Relaxed crystal structures

CoCu (P3m1), relaxed in r2SCAN:
{"group": "P3m1", "cell": {"a": 2.497, "c": 16.455}, "sites": [["Co", "1a", 0, 0, 0], ["Co", "1a", 0, 0, 0.3641], ["Co", "1b", "1/3", "2/3", 0.1199], ["Co", "1c", "2/3", "1/3", 0.2438], ["Cu", "1a", 0, 0, 0.7452], ["Cu", "1b", "1/3", "2/3", 0.4916], ["Cu", "1b", "1/3", "2/3", 0.872], ["Cu", "1c", "2/3", "1/3", 0.6183]]}

Co5Ni7 (Cmmm), relaxed in r2SCAN:
{"group": "Cmmm", "cell": {"a": 4.905, "b": 14.744, "c": 3.514}, "sites": [["Co", "2a", 0, 0, 0], ["Co", "4f", 0.25, 0.25, 0.5], ["Co", "4i", 0, 0.1672, 0], ["Ni", "2b", 0.5, 0, 0], ["Ni", "4i", 0, 0.3329, 0], ["Ni", "8q", 0.2485, 0.0831, 0.5]]}

W (Im-3m), no spin, relaxed in r2SCAN:
{"group": "Im-3m", "cell": {"a": 3.169}, "sites": [["W", "2a", 0, 0, 0]]}

La3Al4 (Immm), relaxed in r2SCAN:
{"group": "Immm", "cell": {"a": 4.392, "b": 4.573, "c": 19.651}, "sites": [["La", "2a", 0, 0, 0], ["La", "4j", 0.5, 0, 0.1847], ["Al", "4i", 0, 0, 0.4346], ["Al", "4j", 0.5, 0, 0.3625]]}

CoCu (R-3m), relaxed in r2SCAN:
{"group": "R-3m", "cell": {"a": 2.491, "c": 24.732}, "sites": [["Co", "6c", 0, 0, 0.1275], ["Cu", "6c", 0, 0, 0.3756]]}
